Relaxed surfaces of NbSbF10 (P-1)

Miller indices refer to the conventional cell with roughly a = 5.6 Å, b = 7.4 Å, c = 9.6 Å, alpha = 87.2°, beta = 73.5°, gamma = 80.1°. A slab's termination, or an adsorbate's site, needn't be the most stable one. Unless it was free, the lattice is the bulk crystal's, which may come from another functional.

A (001) slab (20 F, 2 Nb and 2 Sb atoms), relaxed in RPBE with the first 4 atoms held:
24
Lattice="5.5645 0 0 1.3271 7.0508 0 0 0 22.6497" pbc="T T F"
F 1.718 2.391 10.597
F 4.495 2.127 11.154
F 4.968 4.967 11.495
F 2.181 4.704 12.053
F 1.962 3.745 7.299
F 4.517 5.729 7.793
F 0.874 1.311 8.009
F 3.573 1.777 8.36
Nb 1.967 2.581 8.753
F 5.744 3.771 9.129
F 3.173 4.242 9.546
Sb 4.775 5.457 9.655
F 6.42 6.383 9.652
F 3.652 6.911 10.108
F 0.247 0.183 12.542
F 3.043 0.712 12.997
Sb 4.689 1.638 12.995
F 0.726 2.852 13.103
F 3.719 3.324 13.52
Nb 1.932 4.514 13.896
F 5.89 5.318 14.289
F 3.025 5.783 14.64
F 4.947 1.366 14.856
F 1.937 3.35 15.351

A (001) slab with C added as an adsorbate (1 C, 20 F, 2 Nb and 2 Sb atoms), relaxed in RPBE with the first 13 atoms held:
25
Lattice="5.5645 0 0 1.3271 7.0508 0 0 0 22.6497" pbc="T T F"
F 1.962 3.745 6.049
F 4.517 5.729 6.543
F 0.874 1.311 6.759
F 3.573 1.777 7.11
Nb 1.967 2.581 7.503
F 5.744 3.771 7.879
F 3.173 4.242 8.296
Sb 4.775 5.457 8.405
F 6.42 6.383 8.402
F 3.652 6.911 8.858
F 1.718 2.391 9.347
F 4.495 2.127 9.904
F 4.968 4.967 10.245
F 1.584 6.806 11.328
Sb 4.07 2.464 11.831
F 2.83 0.923 11.937
C 5.464 0.572 12.253
F 0.656 3.205 12.883
F 0.216 0.124 13.401
F 4.743 5.077 14.006
F 4.197 2.45 14.28
Nb 5.705 3.664 14.866
F 1.678 4.725 15
F 1.081 2.1 15.346
F 4.956 3.965 16.54

A (001) slab with O added as an adsorbate (20 F, 2 Nb, 1 O and 2 Sb atoms), relaxed in RPBE with the first 13 atoms held:
25
Lattice="5.5645 0 0 1.3271 7.0508 0 0 0 22.6497" pbc="T T F"
F 1.962 3.745 6.049
F 4.517 5.729 6.543
F 0.874 1.311 6.759
F 3.573 1.777 7.11
Nb 1.967 2.581 7.503
F 5.744 3.771 7.879
F 3.173 4.242 8.296
Sb 4.775 5.457 8.405
F 6.42 6.383 8.402
F 3.652 6.911 8.858
F 1.718 2.391 9.347
F 4.495 2.127 9.904
F 4.968 4.967 10.245
F 0.378 0.211 11.092
F 3.106 0.406 11.616
Sb 4.67 1.461 11.692
F 0.579 2.81 12.187
F 3.48 3.055 12.309
F 1.884 5.029 12.459
O 4.995 1.113 13.677
Nb 1.947 3.664 13.705
F 5.615 6.969 14.079
F 2.117 1.883 14.228
F 6.012 4.061 14.703
F 3.17 4.406 14.864

A (001) slab with O added as an adsorbate (20 F, 2 Nb, 1 O and 2 Sb atoms), relaxed in RPBE with the first 13 atoms held:
25
Lattice="5.5645 0 0 1.3271 7.0508 0 0 0 22.6497" pbc="T T F"
F 1.962 3.745 6.049
F 4.517 5.729 6.543
F 0.874 1.311 6.759
F 3.573 1.777 7.11
Nb 1.967 2.581 7.503
F 5.744 3.771 7.879
F 3.173 4.242 8.296
Sb 4.775 5.457 8.405
F 6.42 6.383 8.402
F 3.652 6.911 8.858
F 1.718 2.391 9.347
F 4.495 2.127 9.904
F 4.968 4.967 10.245
F 0.494 0.313 11.133
F 3.233 0.326 11.639
Sb 4.713 1.491 11.701
F 0.579 2.92 12.091
F 2.169 5.05 12.339
F 3.462 2.947 12.362
F 4.99 1.067 13.545
Nb 1.81 3.82 13.655
O 2.243 1.985 14.243
F 5.755 4.454 14.286
F 2.863 4.644 14.929
F 1.409 2.239 15.428

A (001) slab with O added as an adsorbate (20 F, 2 Nb, 1 O and 2 Sb atoms), relaxed in RPBE with the first 13 atoms held:
25
Lattice="5.5645 0 0 1.3271 7.0508 0 0 0 22.6497" pbc="T T F"
F 1.962 3.745 6.049
F 4.517 5.729 6.543
F 0.874 1.311 6.759
F 3.573 1.777 7.11
Nb 1.967 2.581 7.503
F 5.744 3.771 7.879
F 3.173 4.242 8.296
Sb 4.775 5.457 8.405
F 6.42 6.383 8.402
F 3.652 6.911 8.858
F 1.718 2.391 9.347
F 4.495 2.127 9.904
F 4.968 4.967 10.245
F 0.143 0.04 11.159
F 2.873 0.573 11.534
Sb 4.553 1.42 11.701
F 6.049 2.675 12.199
O 3.272 3.033 12.531
F 3.925 4.322 12.576
F 1.349 4.919 13.17
F 4.671 0.87 13.529
Nb 1.653 3.305 14.036
F 1.884 1.457 14.146
F 5.684 3.336 15.07
F 2.815 3.87 15.349

A (001) slab with O added as an adsorbate (20 F, 2 Nb, 1 O and 2 Sb atoms), relaxed in RPBE with the first 13 atoms held:
25
Lattice="5.5645 0 0 1.3271 7.0508 0 0 0 22.6497" pbc="T T F"
F 1.962 3.745 6.049
F 4.517 5.729 6.543
F 0.874 1.311 6.759
F 3.573 1.777 7.11
Nb 1.967 2.581 7.503
F 5.744 3.771 7.879
F 3.173 4.242 8.296
Sb 4.775 5.457 8.405
F 6.42 6.383 8.402
F 3.652 6.911 8.858
F 1.718 2.391 9.347
F 4.495 2.127 9.904
F 4.968 4.967 10.245
F 2.038 4.897 11.155
F 0.29 0.287 11.509
F 3.034 0.619 11.667
Sb 4.604 1.674 11.772
F 0.626 2.947 11.96
F 3.529 3.31 12.248
Nb 1.826 4.472 12.943
F 5.809 5.284 13.415
F 2.996 5.637 13.746
O 4.574 1.636 13.813
F 5.662 0.823 14.303
F 1.9 3.165 14.268

A (001) slab (20 F, 2 Nb and 2 Sb atoms), relaxed in RPBE with the first 13 atoms held:
24
Lattice="5.5645 0 0 1.3271 7.0508 0 0 0 22.6497" pbc="T T F"
F 1.962 3.745 6.049
F 4.517 5.729 6.543
F 0.874 1.311 6.759
F 3.573 1.777 7.11
Nb 1.967 2.581 7.503
F 5.744 3.771 7.879
F 3.173 4.242 8.296
Sb 4.775 5.457 8.405
F 6.42 6.383 8.402
F 3.652 6.911 8.858
F 1.718 2.391 9.347
F 4.495 2.127 9.904
F 4.968 4.967 10.245
F 0.398 0.232 11.161
F 3.129 0.394 11.599
Sb 4.667 1.477 11.7
F 0.568 2.853 12.109
F 3.47 3.026 12.328
F 1.923 5.033 12.59
F 4.857 1.069 13.555
Nb 1.873 3.57 13.722
F 2.021 1.758 14.132
F 5.918 3.973 14.684
F 3.071 4.189 14.978

A (001) slab (40 F, 4 Nb and 4 Sb atoms), relaxed in r2SCAN+rVV10:
48
Lattice="5.5259 0 0 1.2726 6.9667 0 0 0 31.4575" pbc="T T F"
F 1.874 3.692 7.402
F 4.489 5.456 7.758
F 0.831 1.254 8.061
F 3.556 1.746 8.38
Nb 1.942 2.487 8.795
F 5.692 3.65 9.252
F 3.118 4.133 9.57
Sb 4.697 5.321 9.6
F 6.311 6.245 9.626
F 3.598 6.803 9.911
F 1.728 2.266 10.606
F 4.422 2.047 11.166
F 4.796 4.924 11.418
F 2 4.614 12.032
F 0.163 0.146 12.59
F 2.961 0.644 12.95
Sb 4.561 1.588 12.966
F 0.577 2.8 13.041
F 3.544 3.214 13.42
Nb 1.784 4.442 13.844
F 5.705 5.241 14.145
F 2.956 5.663 14.486
F 4.811 1.352 14.807
F 1.768 3.202 15.217
F 4.348 3.705 16.24
F 1.305 5.555 16.651
F 3.16 1.245 16.972
F 0.411 1.666 17.312
Nb 4.332 2.466 17.614
F 2.572 3.693 18.038
F 5.539 4.108 18.417
Sb 1.555 5.32 18.491
F 3.155 6.263 18.508
F 5.954 6.761 18.867
F 4.116 2.293 19.425
F 1.32 1.984 20.039
F 1.694 4.861 20.291
F 4.388 4.641 20.852
F 2.518 0.104 21.547
F 5.331 0.662 21.831
Sb 1.419 1.587 21.857
F 2.998 2.774 21.888
F 5.95 3.257 22.205
Nb 4.174 4.42 22.663
F 2.56 5.161 23.078
F 5.286 5.654 23.396
F 1.628 1.451 23.699
F 4.242 3.216 24.056

A (001) slab (40 F, 4 Nb and 4 Sb atoms), relaxed in r2SCAN+rVV10:
48
Lattice="5.5259 0 0 1.2726 6.9667 0 0 0 32.7332" pbc="T T F"
F 4.342 2.197 7.435
F 2.109 4.567 8.243
F 0.119 0.159 8.699
F 2.959 0.722 9.24
Sb 4.586 1.622 9.179
F 0.652 2.783 9.203
F 3.637 3.265 9.751
Nb 1.829 4.432 10.047
F 5.726 5.22 10.26
F 2.934 5.705 10.71
F 4.924 1.336 10.999
F 1.757 3.211 11.433
F 4.368 3.706 12.449
F 1.27 5.554 12.859
F 3.189 1.241 13.146
F 0.422 1.668 13.543
Nb 4.339 2.466 13.821
F 2.567 3.69 14.217
F 5.533 4.103 14.643
Sb 1.555 5.313 14.694
F 3.156 6.258 14.685
F 5.962 6.754 15.096
F 4.082 2.286 15.627
F 1.28 2.031 16.244
F 1.732 4.846 16.489
F 4.456 4.592 17.106
F 2.576 0.123 17.638
F 5.382 0.62 18.048
Sb 1.457 1.564 18.039
F 3.004 2.774 18.09
F 5.971 3.188 18.516
Nb 4.199 4.412 18.912
F 2.59 5.21 19.19
F 5.349 5.636 19.587
F 1.742 1.323 19.874
F 4.17 3.172 20.284
F 1.255 3.667 21.3
F 3.614 5.542 21.734
F 5.604 1.172 22.023
F 2.812 1.657 22.473
Nb 1.183 2.445 22.686
F 4.901 3.612 22.982
F 2.36 4.095 23.53
F 5.579 6.155 23.493
Sb 3.952 5.256 23.554
F 2.893 6.718 24.034
F 0.903 2.311 24.491
F 4.196 4.681 25.298

A (010) slab (40 F, 4 Nb and 4 Sb atoms), relaxed in r2SCAN+rVV10:
48
Lattice="5.5259 0 0 -2.4218 8.8406 0 0 0 28.3653" pbc="T T F"
F 3.248 3.08 7.351
F 0.536 2.666 7.9
F -1.684 7.581 8.493
F 2.412 0.867 8.669
Sb 2.158 2.721 8.804
F 1.066 7.242 8.859
F 1.992 4.522 9.261
F -0.696 5.194 9.41
Nb -0.503 6.992 9.737
F 3.71 2.688 10.02
F 4.891 0.5 10.443
F 1.148 2.303 10.462
F 3.301 6.486 10.954
F -0.481 8.336 11.009
F 0.719 6.14 11.317
Nb 4.915 1.902 11.655
F -0.413 3.719 11.836
F 2.381 4.26 12.108
F 3.321 1.6 12.477
Sb 2.24 6.057 12.568
F 2.005 7.901 12.775
F 0.538 1.27 12.904
F 3.821 6.036 13.542
F 1.081 5.698 13.985
F 4.569 3.189 14.381
F 1.828 2.851 14.823
F -0.415 7.618 15.461
F 3.645 0.987 15.59
Sb 3.41 2.83 15.797
F 2.328 7.287 15.888
F 3.268 4.627 16.258
F 0.537 5.169 16.53
Nb 0.734 6.985 16.711
F -0.595 2.747 17.049
F 0.605 0.551 17.356
F 2.348 2.402 17.412
F -1.024 6.584 17.904
F 0.758 8.387 17.922
F 1.939 6.199 18.345
Nb 0.627 1.895 18.628
F 0.819 3.694 18.955
F 3.657 4.365 19.104
F 4.584 1.646 19.506
Sb 3.491 6.166 19.561
F 3.238 8.02 19.697
F 1.808 1.306 19.873
F -0.413 6.221 20.466
F 2.401 5.807 21.014

A (01-1) slab (40 F, 4 Nb and 4 Sb atoms), relaxed in r2SCAN+rVV10:
48
Lattice="5.5259 0 0 1.8315 11.2373 0 0 0 26.6471" pbc="T T F"
F 3.539 6.986 7.35
F 2.621 9.471 8.069
F 5.348 8.883 8.157
Nb 3.752 8.204 8.71
F 1.2 4.703 8.75
F 1.971 7.163 9.327
F 4.937 6.506 9.383
F 4.284 10.975 9.543
F 3.232 2.314 9.871
F 0.534 1.595 10.008
Sb 0.99 5.72 10.285
F 3.799 8.451 10.54
F 6.721 9.606 10.708
Sb 2.154 1.117 10.784
F 2.612 5.187 11.019
F 5.43 4.469 11.137
F 6.207 6.991 11.621
F 3.708 0.36 11.737
F 2.991 10.988 11.826
F 1.939 2.256 12.244
Nb 6.737 9.967 12.527
F 4.748 2.601 12.859
F 5.135 9.239 12.99
F 2.327 8.668 13.121
F 3.881 5.206 13.527
F 1.074 4.634 13.657
F 5.154 0.035 13.788
Nb 4.997 3.907 14.12
F 2.438 0.38 14.403
F 3.217 2.885 14.821
F 0.669 2.276 14.91
F 5.527 6.882 15.026
F 6.305 9.404 15.51
F 3.596 8.686 15.628
Sb 2.223 1.519 15.863
F 5.013 4.267 15.939
F 2.409 5.422 16.107
Sb 5.218 8.154 16.362
F 3.843 1.041 16.639
F 1.144 0.322 16.776
F 1.924 2.899 17.104
F 4.237 6.71 17.32
F 1.271 7.367 17.264
Nb 2.456 5.669 17.937
F 5.008 9.17 17.897
F 0.86 4.99 18.49
F 3.588 4.402 18.578
F 2.67 6.888 19.297

A (01-4) slab (100 F, 10 Nb and 10 Sb atoms), relaxed in r2SCAN+rVV10 with the first 50 atoms held:
120
Lattice="5.5259 0 0 -1.9863 29.2071 0 0 0 26.9483" pbc="T T F"
Nb 1.072 16.224 11.345
Sb 3.384 0.711 11.406
Nb 0.636 3.696 11.385
F 2.24 4.55 11.419
F 2.833 17.521 11.365
F 0.272 28.429 11.469
F 4.994 5.057 11.63
F -0.142 12.248 11.607
F -0.131 18.033 11.621
F 2.829 23.183 11.661
F -0.309 25.882 11.716
F 2.996 29.012 11.681
F 2.32 10.347 11.769
F 0.661 2.933 13.071
F 1.303 16.604 13.123
F 3.123 1.032 13.232
F 3.512 8.222 13.21
F 3.524 13.475 13.158
F 3.692 19.304 13.179
F 1.126 24.454 13.219
F 0.741 8.73 13.421
Sb -0.403 12.569 13.434
F 0.723 14.058 13.371
Nb 2.345 9.584 13.454
F 4.105 10.881 13.474
Sb 2.67 23.278 13.515
F 3.688 24.966 13.475
Nb -0.078 26.263 13.494
F 1.526 27.117 13.528
F 1.544 21.789 13.578
F 1.13 5.608 13.716
F 1.141 11.393 13.729
F -1.245 27.625 13.739
F 4.101 16.543 13.77
F 0.964 19.243 13.825
F -1.257 22.372 13.79
F 3.592 3.707 13.878
F 2.576 9.965 15.232
F -0.053 25.5 15.179
F 4.785 1.583 15.318
F 4.797 6.835 15.267
F -0.562 12.664 15.287
F 2.398 17.814 15.328
F 2.409 23.599 15.341
F 2.013 2.09 15.529
Sb 0.869 5.929 15.542
F 1.995 7.418 15.479
Nb 3.617 2.944 15.563
F -0.566 18.326 15.583
Nb 1.195 19.623 15.603
F 2.324 7.483 7.439
F 2.804 25.496 7.406
F -0.146 23.678 7.542
F 4.659 10.113 7.55
F 0.919 21.556 8.948
F 0.54 8.601 8.984
F 0.955 26.783 8.954
F 3.758 22.086 9.125
F -1.85 27.42 9.149
Nb -0.177 22.975 9.245
Sb 2.584 25.924 9.2
F 1.037 5.921 9.277
Sb 2.117 7.44 9.279
F 3.097 9.174 9.31
F 0.934 11.276 9.269
F 1.574 24.204 9.326
Nb -0.653 10.387 9.355
F 3.74 11.796 9.527
F 4.088 18.875 9.506
F -1.379 24.734 9.516
F 3.55 0.696 9.562
F 0.419 3.327 9.605
F 3.744 6.592 9.577
F 1.072 16.923 9.643
F -0.584 9.587 11.018
F 2.187 14.822 11.035
F 1.825 1.89 11.108
F 1.81 7.718 11.102
F 2.24 20.126 11.072
F 0.02 23.258 11.055
F 2.436 25.985 11.064
F -0.524 15.346 11.236
Sb 3.845 19.222 11.318
F -0.557 20.709 11.275
F 4.392 2.423 11.378
F -0.139 4.217 15.57
Sb 3.947 16.625 15.631
F 2.824 15.138 15.674
F 2.791 20.501 15.712
F 2.428 4.75 15.84
F 0.457 28.129 15.846
F -0.169 9.862 15.884
F 2.247 12.589 15.893
F 0.027 15.721 15.877
F 0.08 21.025 15.914
F 2.851 26.26 15.931
F 3.834 3.312 17.344
F 1.195 18.924 17.305
F 0.509 0.047 17.371
F 0.703 5.944 17.386
F 3.646 11.113 17.432
F 3.705 16.972 17.442
F -1.473 24.051 17.421
F 0.693 11.643 17.622
Nb 2.92 25.46 17.594
F -0.83 26.673 17.638
F 3.217 0.719 17.671
Sb -0.317 9.923 17.748
Nb 2.444 12.871 17.703
F 1.333 24.571 17.679
Sb 0.15 28.407 17.669
F 4.117 8.427 17.799
F 4.035 13.761 17.823
F 1.312 9.063 17.994
F 1.348 14.291 18.001
F 1.727 27.246 17.964
F 2.413 12.169 19.406
F 3.134 25.734 19.398
F -0.537 10.351 19.542
F -0.057 28.364 19.509

A (011) slab (40 F, 4 Nb and 4 Sb atoms), relaxed in r2SCAN+rVV10:
48
Lattice="5.5259 0 0 -1.1492 11.2741 0 0 0 27.6494" pbc="T T F"
F 0.788 0.025 7.379
F 3.459 0.078 7.896
Nb 1.889 0.163 8.825
F 1.761 1.988 9.07
F 4.49 6.797 9.227
F 0.601 9.704 9.432
F 3.25 9.112 9.848
F 1.781 6.821 9.896
F 0.188 0.286 10.106
F 3.107 0.365 10.549
F 4.478 2.581 10.474
Sb 3.399 7.406 10.596
Sb 4.648 1.099 11.58
F 3.638 5.866 11.631
F -0.58 8.13 11.583
F 2.373 8.118 12.141
F 0.712 1.662 12.355
F 0.78 10.075 12.363
F 3.562 10.698 12.384
F 3.482 1.776 12.866
F 1.999 4.13 12.96
F 0.608 6.685 13.281
Nb 0.634 8.532 13.356
F 4.769 4.151 13.451
F 4.575 8.819 14.199
Nb 3.184 4.438 14.294
F 3.21 6.285 14.369
F 1.819 8.84 14.689
F 0.336 11.194 14.784
F 4.255 0.034 15.295
F 0.256 2.272 15.265
F 3.038 2.895 15.286
F 1.445 4.852 15.508
F 0.18 7.104 16.018
Sb 0.319 0.597 16.07
F 4.398 4.84 16.067
F 1.86 1.331 17.1
Sb 0.418 5.564 17.054
F -0.66 10.389 17.176
F 4.779 1.41 17.543
F 0.568 3.858 17.802
F 2.037 6.149 17.753
F 3.217 3.266 18.218
F 4.854 6.173 18.422
F 2.057 10.982 18.579
Nb 3.078 1.533 18.824
F 1.508 1.618 19.753
F 4.179 1.671 20.271

A (111) slab (60 F, 6 Nb and 6 Sb atoms), relaxed in r2SCAN+rVV10:
72
Lattice="8.1624 0 0 1.5922 9.2335 0 0 0 28.3657" pbc="T T F"
F 7.524 5.372 7.382
F 2.916 4.594 7.698
F 4.553 6.598 7.922
F 1.788 7.241 8.087
F 1.769 0.707 8.211
F 7.947 2.971 8.578
Nb 3.023 6.067 8.763
F 7.721 8.773 8.944
F 5.57 4.198 9.006
Sb 7.382 4.663 9.094
F 1.101 5.168 9.423
F 3.919 0.546 9.812
F 6.919 6.329 9.833
F 3.534 7.914 9.867
Sb 2.051 0.647 10.044
F 0.098 0.558 10.251
F 2.012 2.497 10.268
F 3.434 5.489 10.437
Nb 7.932 8.891 10.742
F 7.468 4.013 10.947
F 9.132 7.479 10.92
F 6.114 1.456 11.026
F 6.519 8.175 11.633
F 2.176 0.336 11.871
F 4.252 3.476 11.908
F 1.516 4.8 12.307
F 8.262 2.37 12.658
F 7.05 5.635 12.826
F 8.722 9.111 12.773
Nb 8.142 4.161 13.039
F 4.66 1.238 13.348
F 4.733 7.396 13.563
Sb 4.274 3.024 13.708
F 6.211 3.411 13.705
F 2.444 2.692 13.878
F 9.225 6.872 14.076
F 4.05 4.788 14.29
F 2.668 8.968 14.488
F 7.063 8.25 14.661
Sb 9 8.637 14.658
F 8.541 4.265 14.803
F 7.022 1.189 15.018
Nb 5.132 7.5 15.326
F 6.225 6.026 15.54
F 4.552 2.55 15.592
F 3.42 0.058 15.707
F 3.596 6.86 16.059
F 1.344 2.091 16.495
F 9.022 8.184 16.457
F 6.755 3.486 16.733
F 5.568 0.971 17.34
F 4.142 4.182 17.445
F 5.806 7.648 17.419
Nb 5.343 2.77 17.624
F 1.677 6.172 17.929
F 3.421 1.869 18.115
F 3.1 9.164 18.098
Sb 1.469 1.781 18.322
F 1.577 3.747 18.498
F 6.355 5.332 18.533
F 7.763 1.881 18.554
F 4.011 6.493 18.942
Sb 5.892 6.998 19.272
F 5.553 2.888 19.421
F 7.704 7.462 19.359
Nb 2.088 5.594 19.603
F 5.327 8.69 19.788
F 1.75 1.72 20.155
F 3.324 4.419 20.279
F 8.721 5.063 20.444
F 2.196 7.067 20.668
F 5.75 6.289 20.983

A (100) slab (60 F, 6 Nb and 6 Sb atoms), relaxed in r2SCAN+rVV10:
72
Lattice="7.082 0 0 0.406 9.1573 0 0 0 30.1992" pbc="T T F"
F 3.599 4.753 7.196
F 2.098 2.597 7.449
F 4.894 2.24 7.567
F 2.191 8.649 8.177
F 4.898 8.583 8.199
Nb 3.57 3.285 8.269
F 1.116 4.865 8.531
F 5.521 4.285 8.877
F 3.276 1.415 9.396
F 6.467 6.684 9.523
Sb 3.535 8.586 9.459
F 3.536 6.734 9.685
F 6.734 0.622 9.776
F 3.23 3.855 9.971
Sb 6.997 4.962 9.975
F 0.255 3.159 10.367
F 2.326 8.844 10.867
F 4.923 8.763 10.852
F 1.147 5.545 11.238
F 5.626 4.945 11.385
Nb 6.306 0.635 11.541
F 5.055 2.007 11.473
F 7.028 8.058 12.055
F 0.58 1.487 12.386
F 3.348 4.187 12.656
F 4.559 6.747 12.738
Nb 4.764 5.044 13.388
F 5.358 0.55 13.51
F 6.014 3.69 13.529
F 2.711 0.156 13.629
F 2.172 6.409 13.838
F 6.574 6.077 14.084
F 3.839 2.419 14.625
Sb 3.979 0.576 14.919
F 0.591 8.298 14.938
F 0.717 1.933 15.072
F 4.248 5.154 15.127
Sb 0.986 6.511 15.28
F 4.78 7.946 15.261
F 1.126 4.668 15.574
F 5.473 1.01 16.115
F 2.793 0.678 16.361
F 2.254 6.931 16.57
F 6.033 3.397 16.67
F 6.689 6.537 16.69
Nb 0.201 2.043 16.811
F 0.406 0.34 17.461
F 1.617 2.9 17.543
F 4.385 5.6 17.814
F 5.425 8.186 18.144
F 6.992 5.08 18.726
Nb 5.741 6.452 18.658
F 6.421 2.142 18.814
F 3.819 1.542 18.961
F 3.045 7.401 19.332
F 0.448 7.481 19.347
F 4.71 3.928 19.832
Sb 5.05 2.125 20.224
F 1.735 3.232 20.228
F 5.313 6.465 20.423
F 1.429 0.353 20.514
F 5.58 0.403 20.676
Sb 1.836 7.658 20.74
F 1.689 5.672 20.804
F 6.526 2.802 21.322
F 3.849 2.222 21.668
Nb 1.395 3.802 21.931
F 3.18 7.595 22.022
F 0.473 7.661 22
F 7.153 4.847 22.632
F 2.867 4.49 22.75
F 1.366 2.333 23.003

A (110) slab (60 F, 6 Nb and 6 Sb atoms), relaxed in r2SCAN+rVV10 with the first 26 atoms held:
72
Lattice="8.1624 0 0 -1.2873 9.0755 0 0 0 29.5952" pbc="T T F"
F 7.189 4.771 11.984
F 4.493 8.569 13.017
F 6.934 7.008 13.353
F 3.101 3.625 13.482
F 1.069 5.616 13.572
F -0.087 0.776 13.675
F 5.51 1.897 13.707
Sb -0.745 5.284 13.866
F 1.41 8.691 13.922
F 5.504 4.828 13.996
F -0.398 3.472 14.19
F 3.507 6.32 14.238
Nb 6.553 0.708 14.667
Nb 3.537 4.623 14.928
F 2.326 1.859 15.405
F 5.295 8.086 15.357
F 4.586 0.502 15.599
Sb 2.672 0.047 15.729
F -0.769 5.715 15.673
F 4.58 3.434 15.888
F 2.015 4.555 15.92
F -0.429 8.79 16.023
F 6.989 1.706 16.113
F 1.869 7.399 16.242
F 4.31 5.837 16.579
F 2.9 0.56 17.611
F 1.753 3.263 7.553
F 2.1 5.709 8.677
F 0.096 0.495 8.831
F 6.169 2.485 8.873
F 1.562 8.973 9.013
F 3.919 3.675 9.117
Sb 2.058 3.942 9.254
F 4.443 7.736 9.296
F 0.101 4.046 9.453
F 6.116 5.197 9.656
F 1.855 2.087 9.881
Nb 0.058 8.996 10.039
F -0.029 7.177 10.071
Nb 6.359 3.519 10.353
F 5.269 0.859 10.825
F 2.159 4.423 11.046
Sb 4.345 8.111 11.111
F 6.252 8.6 11.076
F 7.55 2.384 11.223
F 2.508 7.784 11.305
F 4.957 3.399 11.501
F 4.774 6.376 11.63
F 1.686 0.457 11.737
F 0.242 4.874 17.858
F 4.029 8.03 17.965
F 5.133 1.932 18.095
F 6.294 6.622 18.291
F 2.539 2.947 18.372
F 7.931 0.908 18.549
F 2.55 5.806 18.519
Sb 4.457 6.295 18.484
F 4.821 4.472 18.77
Nb 3.731 1.812 19.243
F 0.67 7.229 19.525
Nb 0.582 5.41 19.556
F 0.073 3.244 19.714
F 3.973 0.134 19.939
F 1.826 1.285 20.142
Sb -0.131 1.389 20.341
F 4.359 6.67 20.299
F 6.171 1.656 20.479
F 7.24 5.433 20.582
F 3.921 2.845 20.722
F 1.831 4.836 20.764
F 6.702 8.698 20.918
F 0.175 2.068 22.042
